Relaxed structures from a DFT study of Fe on Si's site at the 90° Shockley partial in Si (Fd-3m)

They can include metastable forms and reference structures, such as a clean host or a free molecule. Learned potentials proposed many of the starting structures, and made any amorphous part.

The defect in the dipole's cell (FeSi575, net moment 4 μB), relaxed in r2SCAN:
576
Lattice="18.8602 -18.9094 0.0129 21.0645 18.9094 -0.0214 0 0 15.3992" pbc="T T T"
Si 19.646 -16.151 0.017
Si 21.833 -15.346 0.017
Si 15.063 -13.014 0.009
Si 21.739 -12.989 0.012
Si 17.285 -12.21 0.011
Si 23.923 -12.157 0.011
Si 10.542 -9.898 0.006
Si 17.257 -9.845 0.009
Si 23.901 -9.814 0.008
Si 19.484 -9.055 0.009
Si 19.517 -6.695 0.01
Si 26.132 -6.688 0.001
Si 8.26 -5.89 0.007
Si 15.065 -5.906 0.003
Si 21.746 -5.901 0.008
Si 28.345 -5.916 0.025
Si 28.394 -3.567 0.034
Si 34.831 -3.649 0.001
Si 15.166 -3.538 0.003
Si 21.851 -3.543 0.009
Si 3.685 -2.757 0.019
Si 17.439 -2.76 0.004
Si 24.085 -2.749 0.004
Si 17.735 -0.409 0.013
Si 1.09 0.396 0.03
Si 19.973 0.396 -0.004
Si 20.249 2.747 0.006
Si 26.958 2.703 -0.008
Si 34.038 2.672 0.019
Si 7.341 2.792 0
Si 13.74 2.896 0.016
Si 29.25 3.39 0.031
Si 22.496 3.544 0.007
Si 36.239 3.535 0.004
Si 15.948 3.607 0.007
Si 29.339 5.795 0.009
Si 16.011 5.943 0.01
Si 22.609 5.902 0.004
Si 31.589 6.597 -0.013
Si 18.222 6.709 0.004
Si 24.852 6.679 0.006
Si 24.888 9.045 0.003
Si 11.642 9.071 -0.009
Si 18.247 9.055 0.006
Si 13.847 9.835 0.025
Si 20.455 9.847 -0.001
Si 27.124 9.827 0.011
Si 20.425 12.202 -0.002
Si 27.102 12.202 -0.001
Si 16.03 12.929 -0.005
Si 22.633 12.994 -0.005
Si 22.542 15.352 -0.007
Si 18.125 16.123 -0.005
Si 3.355 -0.398 0.08
Si 7.632 0.428 0.07
Si 13.828 12.17 0.058
Si 30.609 -2.831 0.159
Si 13.347 0.612 0.262
Si 31.188 -0.595 0.7
Si 11.134 0.617 1.254
Si 33.382 -0.621 1.692
Si 11.72 -3.432 1.803
Si 10.576 2.869 1.758
Si 16.334 -16.153 1.944
Si 18.531 -15.346 1.944
Si 18.42 -12.991 1.935
Si 25.024 -12.956 1.922
Si 13.889 -12.268 1.933
Si 20.628 -12.198 1.934
Si 13.889 -9.875 1.925
Si 20.596 -9.842 1.931
Si 27.187 -9.813 1.907
Si 9.428 -9.06 1.934
Si 16.128 -9.07 1.936
Si 29.404 -9.087 1.927
Si 22.805 -9.04 1.933
Si 29.401 -6.766 1.935
Si 9.435 -6.651 1.924
Si 16.164 -6.692 1.939
Si 22.835 -6.69 1.932
Si 18.411 -5.911 1.936
Si 25.05 -5.905 1.927
Si 11.686 -5.834 1.865
Si 25.142 -3.553 1.929
Si 4.837 -3.535 1.947
Si 18.516 -3.546 1.94
Si 33.764 -2.912 1.941
Si 20.767 -2.753 1.932
Si 14.056 -2.706 1.907
Si 21.038 -0.401 1.917
Si 27.615 -0.424 1.889
Si 23.306 0.391 1.871
Si 37.727 0.399 1.926
Si 23.589 2.741 1.93
Si 4.079 2.762 1.932
Si 16.959 2.756 1.937
Si 32.72 3.366 1.916
Si 19.185 3.545 1.934
Si 25.87 3.496 1.935
Si 6.229 3.611 1.904
Si 12.708 3.733 1.92
Si 32.714 5.781 1.912
Si 19.291 5.9 1.93
Si 25.972 5.869 1.924
Si 12.731 6.041 1.93
Si 28.238 6.617 1.95
Si 14.945 6.744 1.934
Si 21.515 6.697 1.929
Si 8.341 6.773 1.861
Si 28.261 9.02 1.931
Si 14.95 9.072 1.946
Si 21.553 9.056 1.928
Si 17.153 9.844 1.932
Si 23.777 9.846 1.925
Si 17.123 12.184 1.934
Si 23.756 12.211 1.923
Si 19.314 12.984 1.925
Si 25.98 13.008 1.924
Si 19.223 15.333 1.922
Si 21.406 16.141 1.918
Si 21.095 18.5 1.93
Si 31.593 -5.999 2.02
Si 27.359 -2.779 1.962
Si 7.061 -2.708 1.954
Si 14.527 -0.376 2.008
Si 4.485 0.415 1.999
Si 16.744 0.4 1.961
Si 30.354 2.651 2.009
Si 31.579 -3.671 2.097
Si 6.797 -0.34 2.105
Si 29.812 0.345 2.329
Si 11.233 -0.344 3.461
Si 34.272 0.335 3.697
Si 9.468 3.687 3.694
Si 26.089 -9.065 3.84
Si 12.774 -9.04 3.842
Si 12.792 -6.639 3.822
Si 10.661 -2.653 3.751
Si 24.294 -0.402 3.827
Si 36.58 -0.421 3.793
Si 1.113 0.405 3.849
Si 26.513 0.373 3.781
Si 33.982 2.7 3.819
Si 13.68 2.784 3.827
Si 36.208 3.527 3.831
Si 22.619 5.905 3.849
Si 9.448 6.012 3.764
Si 31.604 6.623 3.846
Si 24.865 6.687 3.845
Si 24.906 9.062 3.845
Si 27.147 9.857 3.848
Si 27.147 12.25 3.842
Si 22.622 12.985 3.846
Si 22.526 15.341 3.842
Si 18.116 16.142 3.843
Si 19.652 -16.146 3.869
Si 21.837 -15.341 3.869
Si 15.062 -13.017 3.854
Si 21.733 -12.99 3.86
Si 17.286 -12.217 3.858
Si 23.925 -12.191 3.856
Si 10.545 -9.881 3.857
Si 17.261 -9.852 3.856
Si 23.89 -9.848 3.855
Si 19.486 -9.061 3.857
Si 19.521 -6.701 3.856
Si 26.094 -6.737 3.852
Si 28.309 -6.033 3.858
Si 15.053 -5.875 3.862
Si 21.745 -5.904 3.856
Si 8.324 -5.811 3.859
Si 28.333 -3.725 3.868
Si 34.827 -3.62 3.892
Si 15.127 -3.497 3.869
Si 21.85 -3.549 3.853
Si 8.314 -3.394 3.851
Si 3.66 -2.765 3.863
Si 24.076 -2.756 3.85
Si 17.42 -2.745 3.867
Si 3.343 -0.405 3.87
Si 17.718 -0.395 3.923
Si 13.429 0.425 3.9
Si 19.989 0.395 3.876
Si 20.257 2.747 3.859
Si 26.974 2.702 3.877
Si 7.296 2.894 3.855
Si 22.502 3.542 3.854
Si 15.895 3.556 3.857
Si 29.348 5.817 3.906
Si 15.986 5.91 3.859
Si 18.202 6.687 3.853
Si 11.64 6.778 3.852
Si 18.236 9.036 3.852
Si 11.636 9.099 3.86
Si 13.853 9.825 3.878
Si 20.443 9.837 3.852
Si 13.84 12.149 3.912
Si 20.416 12.192 3.85
Si 16.024 12.95 3.868
Si 30.467 -2.861 4.034
Si 29.316 3.419 3.973
Si 7.707 0.604 4.121
Si 29.908 -0.61 4.54
Si 9.91 0.608 5.123
Si 27.693 -0.606 5.531
Si 10.444 2.854 5.627
Si 11.711 -3.439 5.737
Si 33.418 -0.432 5.723
Si 37.708 0.394 5.709
Si 8.355 6.753 5.714
Si 21.112 18.509 5.745
Si 16.3 -16.158 5.783
Si 18.508 -15.358 5.79
Si 18.412 -12.999 5.787
Si 25.022 -12.941 5.795
Si 13.938 -12.212 5.779
Si 20.621 -12.207 5.787
Si 20.587 -9.851 5.785
Si 13.914 -9.836 5.767
Si 27.193 -9.823 5.761
Si 9.428 -9.054 5.784
Si 16.149 -9.051 5.779
Si 22.795 -9.057 5.78
Si 29.398 -9.058 5.796
Si 9.434 -6.652 5.782
Si 16.181 -6.684 5.777
Si 22.818 -6.711 5.782
Si 29.397 -6.736 5.806
Si 31.601 -5.993 5.848
Si 18.425 -5.906 5.781
Si 25.028 -5.939 5.777
Si 11.681 -5.837 5.761
Si 4.823 -3.55 5.777
Si 25.092 -3.603 5.781
Si 18.533 -3.548 5.78
Si 27.301 -2.889 5.773
Si 20.783 -2.751 5.781
Si 33.708 -2.795 5.789
Si 7.033 -2.712 5.769
Si 14.017 -2.698 5.817
Si 21.063 -0.401 5.792
Si 4.326 0.408 5.821
Si 16.585 0.406 5.846
Si 23.303 0.404 5.775
Si 4.084 2.773 5.781
Si 16.943 2.75 5.785
Si 23.591 2.755 5.781
Si 19.175 3.539 5.778
Si 25.865 3.53 5.781
Si 32.857 3.504 5.78
Si 6.239 3.633 5.799
Si 12.655 3.588 5.754
Si 12.699 5.934 5.763
Si 19.288 5.897 5.777
Si 25.965 5.896 5.777
Si 32.781 5.876 5.769
Si 14.91 6.702 5.785
Si 21.514 6.689 5.773
Si 28.222 6.667 5.798
Si 14.932 9.043 5.802
Si 21.552 9.049 5.773
Si 28.254 9.051 5.78
Si 17.144 9.813 5.778
Si 23.777 9.837 5.77
Si 17.124 12.153 5.776
Si 23.752 12.201 5.767
Si 19.308 12.985 5.772
Si 25.973 12.996 5.764
Si 19.223 15.342 5.768
Si 21.41 16.146 5.767
Si 31.58 -3.67 5.908
Si 6.533 -0.376 5.881
Si 14.263 -0.336 5.947
Si 30.631 2.682 5.88
Si 31.233 0.378 6.184
Si 9.817 -0.374 7.308
Si 26.777 0.342 7.547
Si 10.411 -2.684 7.595
Si 24.454 -0.405 7.644
Si 34.523 0.37 7.607
Si 9.464 3.679 7.587
Si 9.44 6.003 7.641
Si 19.648 -16.15 7.712
Si 21.834 -15.346 7.716
Si 15.07 -13.001 7.711
Si 21.738 -12.989 7.712
Si 17.291 -12.204 7.714
Si 23.923 -12.157 7.712
Si 10.548 -9.871 7.712
Si 17.261 -9.839 7.711
Si 23.899 -9.815 7.708
Si 12.784 -9.058 7.695
Si 19.487 -9.052 7.71
Si 26.107 -9.031 7.687
Si 12.814 -6.672 7.673
Si 19.52 -6.691 7.711
Si 26.13 -6.691 7.703
Si 8.262 -5.888 7.707
Si 15.07 -5.899 7.704
Si 21.749 -5.899 7.709
Si 28.342 -5.921 7.727
Si 28.389 -3.575 7.736
Si 34.815 -3.638 7.685
Si 8.189 -3.514 7.697
Si 15.168 -3.533 7.703
Si 21.855 -3.54 7.71
Si 3.686 -2.757 7.718
Si 17.442 -2.757 7.705
Si 24.091 -2.747 7.704
Si 17.737 -0.407 7.713
Si 36.732 -0.415 7.663
Si 1.093 0.397 7.728
Si 19.976 0.397 7.696
Si 20.249 2.747 7.704
Si 27.018 2.703 7.667
Si 34.012 2.704 7.711
Si 7.341 2.792 7.7
Si 13.739 2.896 7.717
Si 29.329 3.441 7.732
Si 22.495 3.545 7.701
Si 36.225 3.544 7.701
Si 15.946 3.608 7.707
Si 29.354 5.836 7.709
Si 16.01 5.944 7.709
Si 22.608 5.904 7.701
Si 31.606 6.637 7.694
Si 11.643 6.747 7.684
Si 18.221 6.709 7.703
Si 24.85 6.683 7.7
Si 24.888 9.049 7.699
Si 11.641 9.071 7.694
Si 18.247 9.054 7.705
Si 13.846 9.836 7.729
Si 20.455 9.848 7.698
Si 27.121 9.839 7.702
Si 20.425 12.202 7.695
Si 27.102 12.21 7.694
Si 16.024 12.938 7.69
Si 22.633 12.995 7.694
Si 22.543 15.353 7.691
Si 18.11 16.131 7.69
Si 3.357 -0.398 7.779
Si 7.634 0.428 7.77
Si 13.825 12.171 7.764
Si 30.601 -2.838 7.868
Si 13.347 0.612 7.963
Si 31.137 -0.592 8.378
Si 11.134 0.617 8.955
Si 33.35 -0.615 9.363
Si 11.721 -3.43 9.505
Si 10.576 2.869 9.459
Si 16.34 -16.154 9.629
Si 18.536 -15.346 9.638
Si 18.421 -12.99 9.637
Si 25.025 -12.954 9.622
Si 13.892 -12.264 9.634
Si 20.629 -12.196 9.636
Si 13.89 -9.871 9.627
Si 20.598 -9.84 9.633
Si 27.188 -9.81 9.608
Si 9.429 -9.052 9.641
Si 16.13 -9.067 9.637
Si 29.404 -9.082 9.63
Si 22.806 -9.037 9.635
Si 29.403 -6.759 9.64
Si 16.166 -6.691 9.64
Si 22.837 -6.687 9.634
Si 9.436 -6.646 9.629
Si 18.413 -5.909 9.637
Si 25.053 -5.9 9.628
Si 11.687 -5.831 9.568
Si 4.838 -3.535 9.647
Si 18.518 -3.544 9.641
Si 25.146 -3.548 9.632
Si 33.758 -2.903 9.628
Si 20.77 -2.751 9.632
Si 14.057 -2.705 9.608
Si 21.046 -0.4 9.615
Si 27.615 -0.414 9.596
Si 23.319 0.393 9.568
Si 37.724 0.397 9.609
Si 23.602 2.744 9.613
Si 4.08 2.762 9.631
Si 16.96 2.756 9.636
Si 32.723 3.375 9.628
Si 19.186 3.545 9.632
Si 25.887 3.502 9.604
Si 6.229 3.612 9.604
Si 12.708 3.732 9.622
Si 32.716 5.79 9.617
Si 19.292 5.9 9.629
Si 25.974 5.877 9.612
Si 12.731 6.04 9.631
Si 14.945 6.743 9.635
Si 21.516 6.697 9.626
Si 28.229 6.655 9.632
Si 8.342 6.775 9.562
Si 28.256 9.044 9.622
Si 14.952 9.071 9.646
Si 21.553 9.056 9.625
Si 17.153 9.844 9.629
Si 23.778 9.847 9.623
Si 17.122 12.186 9.625
Si 23.757 12.211 9.621
Si 19.314 12.984 9.621
Si 25.98 13.008 9.623
Si 19.221 15.334 9.611
Si 21.405 16.141 9.614
Si 21.093 18.499 9.623
Si 31.593 -5.989 9.73
Si 27.362 -2.768 9.661
Si 7.062 -2.708 9.655
Si 14.528 -0.375 9.709
Si 4.486 0.415 9.699
Si 16.745 0.401 9.661
Si 30.355 2.681 9.736
Si 31.575 -3.658 9.809
Si 6.798 -0.34 9.805
Si 29.806 0.375 10.032
Si 11.233 -0.344 11.161
Si 34.283 0.309 11.371
Si 9.467 3.687 11.394
Si 12.769 -9.048 11.545
Si 26.099 -9.048 11.54
Si 12.791 -6.644 11.524
Si 10.66 -2.652 11.452
Si 24.302 -0.397 11.529
Si 36.591 -0.43 11.481
Si 1.112 0.404 11.544
Si 26.521 0.389 11.488
Si 34.02 2.668 11.495
Si 13.681 2.783 11.527
Si 22.511 3.541 11.542
Si 36.233 3.518 11.522
Si 22.621 5.905 11.546
Si 9.449 6.012 11.464
Si 31.588 6.605 11.55
Si 24.867 6.686 11.54
Si 24.906 9.061 11.543
Si 27.146 9.859 11.55
Si 20.417 12.191 11.547
Si 27.146 12.25 11.544
Si 22.623 12.984 11.545
Si 22.525 15.34 11.539
Si 18.124 16.135 11.537
Si 19.654 -16.146 11.565
Si 21.839 -15.338 11.568
Si 15.057 -13.029 11.553
Si 21.738 -12.986 11.56
Si 17.282 -12.221 11.56
Si 23.93 -12.184 11.556
Si 10.544 -9.893 11.563
Si 17.258 -9.856 11.557
Si 23.898 -9.838 11.555
Si 19.484 -9.062 11.558
Si 19.52 -6.702 11.557
Si 26.11 -6.714 11.553
Si 28.328 -5.994 11.561
Si 15.051 -5.878 11.563
Si 21.745 -5.902 11.557
Si 8.323 -5.81 11.562
Si 28.361 -3.672 11.575
Si 34.834 -3.624 11.574
Si 15.126 -3.499 11.569
Si 21.851 -3.547 11.554
Si 8.313 -3.394 11.553
Si 3.66 -2.767 11.562
Si 24.078 -2.75 11.551
Si 17.419 -2.746 11.566
Si 3.342 -0.406 11.568
Si 17.72 -0.395 11.622
Si 13.429 0.425 11.6
Si 19.991 0.395 11.573
Si 20.263 2.747 11.554
Si 26.959 2.728 11.561
Si 7.295 2.894 11.555
Si 15.897 3.555 11.557
Si 29.32 5.849 11.577
Si 15.988 5.908 11.559
Si 18.204 6.687 11.552
Si 11.64 6.778 11.552
Si 18.237 9.036 11.55
Si 11.637 9.099 11.56
Si 13.855 9.823 11.579
Si 20.445 9.836 11.551
Si 13.843 12.147 11.611
Si 16.027 12.946 11.561
Si 29.269 3.477 11.666
Si 30.495 -2.78 11.75
Si 7.706 0.604 11.822
Si 29.948 -0.477 12.291
Si 9.909 0.608 12.823
Si 27.714 -0.564 13.251
Si 10.444 2.853 13.326
Si 11.71 -3.442 13.437
Si 33.492 -0.481 13.421
Si 37.712 0.387 13.405
Si 8.356 6.756 13.413
Si 21.115 18.507 13.441
Si 16.308 -16.164 13.482
Si 18.514 -15.36 13.489
Si 18.412 -13.001 13.486
Si 25.024 -12.94 13.495
Si 13.895 -12.276 13.477
Si 20.622 -12.206 13.486
Si 13.889 -9.879 13.466
Si 20.589 -9.85 13.484
Si 27.196 -9.819 13.46
Si 9.425 -9.062 13.485
Si 16.13 -9.077 13.479
Si 22.798 -9.053 13.479
Si 29.4 -9.053 13.494
Si 9.433 -6.658 13.483
Si 16.169 -6.702 13.476
Si 22.823 -6.705 13.482
Si 29.401 -6.729 13.504
Si 31.605 -5.985 13.542
Si 18.416 -5.917 13.48
Si 25.034 -5.927 13.477
Si 11.679 -5.841 13.461
Si 4.822 -3.553 13.478
Si 18.527 -3.555 13.479
Si 25.102 -3.588 13.48
Si 27.31 -2.855 13.477
Si 20.778 -2.755 13.48
Si 33.739 -2.831 13.493
Si 7.031 -2.711 13.469
Si 14.016 -2.7 13.517
Si 21.059 -0.404 13.491
Si 4.323 0.408 13.52
Si 16.585 0.406 13.545
Si 23.297 0.404 13.474
Fe 30.549 2.628 13.548
Si 16.948 2.749 13.484
Si 4.083 2.774 13.481
Si 23.582 2.754 13.479
Si 32.86 3.319 13.457
Si 19.181 3.538 13.476
Si 25.851 3.531 13.478
Si 6.238 3.634 13.499
Si 12.656 3.587 13.454
Si 32.721 5.758 13.465
Si 12.7 5.933 13.462
Si 19.29 5.897 13.476
Si 25.959 5.896 13.477
Si 14.912 6.7 13.484
Si 21.517 6.688 13.472
Si 28.217 6.661 13.5
Si 14.935 9.04 13.5
Si 21.553 9.048 13.473
Si 28.25 9.044 13.484
Si 17.145 9.813 13.477
Si 23.778 9.834 13.471
Si 17.127 12.153 13.474
Si 23.751 12.198 13.467
Si 19.312 12.981 13.471
Si 25.973 12.992 13.468
Si 19.227 15.336 13.467
Si 21.412 16.144 13.466
Si 31.59 -3.656 13.602
Si 6.531 -0.375 13.581
Si 14.263 -0.337 13.646
Si 31.4 0.433 13.949
Si 9.816 -0.375 15.007
Si 10.41 -2.685 15.294
Si 24.44 -0.408 15.347
Si 26.753 0.346 15.258
Si 34.558 0.346 15.326
Si 9.464 3.679 15.285
Si 9.44 6.003 15.34
Si 12.775 -9.075 15.392
Si 26.108 -9.029 15.385
Si 12.81 -6.684 15.37
Si 8.187 -3.515 15.396
Si 36.762 -0.424 15.371
Si 11.644 6.747 15.381
